Relaxed structures: P4/mmm TiAl(101) on P21/c MoO2(10-1)

2 cells of TiAl(101) on 1 of MoO2(10-1), with [10-1] along [010]; the film is strained by −0.8% and −1.5% in the plane and +0.5% along its normal. The learned potential PET-MAD placed the film on the substrate, for up to three pairs of terminations. DFT then relaxed up to 6 Å on each side of the interface, with the rest of the substrate held and the rest of the film rigid, and the same atoms of each slab alone.

The interface (10 Al, 10 Mo, 20 O and 10 Ti atoms), relaxed in r2SCAN+rVV10:
50
Lattice="4.8651 0 0 0 5.5687 0 0 0 35.84" pbc="T T F"
O 2.502 3.88 6.592
O 3.004 1.195 6.891
Mo 2.446 5.237 7.911
Mo 2.501 2.646 8.057
O 1.345 1.166 8.783
O 1.301 3.983 8.947
O 3.786 5.324 9.208
O 3.866 2.633 9.333
Mo 0.01 1.041 10.318
Mo 4.824 4.136 10.439
O 0.969 2.561 11.297
O 1.082 5.424 11.457
O 3.488 1.197 11.636
O 3.401 4.048 11.794
Mo 2.395 2.472 12.697
Mo 2.471 0.005 12.86
O 1.454 3.992 13.738
O 1.345 1.285 13.886
O 3.773 2.642 14.079
O 3.889 5.484 14.24
Mo 0.047 3.919 15.11
Mo 4.818 1.45 15.266
O 0.941 5.455 16.171
O 1.072 2.695 16.304
O 3.609 4.093 16.606
O 3.436 1.348 16.702
Mo 2.387 5.348 17.509
Mo 2.442 2.916 17.628
O 1.271 1.341 18.748
O 1.166 4.128 18.805
Al 4.523 1.331 19.829
Al 4.489 4.106 19.908
Ti 2.126 5.505 20.083
Ti 2.089 2.709 20.155
Ti 0.394 2.709 22.283
Ti 0.407 5.503 22.267
Al 2.875 1.317 22.375
Al 2.871 4.113 22.374
Al 1.309 1.323 24.65
Ti 3.741 2.715 24.65
Al 1.309 4.108 24.65
Ti 3.741 5.5 24.65
Ti 2.157 2.714 26.947
Ti 2.157 5.498 26.947
Al 4.59 1.323 26.974
Al 4.59 4.107 26.974
Ti 0.569 2.712 29.239
Ti 0.569 5.496 29.239
Al 3.017 1.318 29.37
Al 3.017 4.102 29.37

The strained slab of P4/mmm TiAl(101) alone (10 Al and 10 Ti atoms), relaxed in r2SCAN+rVV10:
20
Lattice="4.8651 0 0 0 5.5687 0 0 0 23.04" pbc="T T F"
Al 4.182 1.291 6.824
Al 4.182 4.075 6.824
Ti 1.759 2.683 6.955
Ti 1.758 5.468 6.955
Al 2.631 1.292 9.198
Ti 0.188 2.684 9.209
Al 2.631 4.077 9.198
Ti 0.188 5.469 9.209
Al 1.061 1.293 11.518
Ti 3.493 2.685 11.518
Al 1.061 4.077 11.518
Ti 3.493 5.469 11.518
Al 4.342 1.293 13.842
Ti 1.909 2.683 13.814
Al 4.342 4.077 13.842
Ti 1.909 5.468 13.814
Ti 0.32 2.681 16.107
Ti 0.32 5.466 16.107
Al 2.769 1.287 16.238
Al 2.769 4.072 16.238
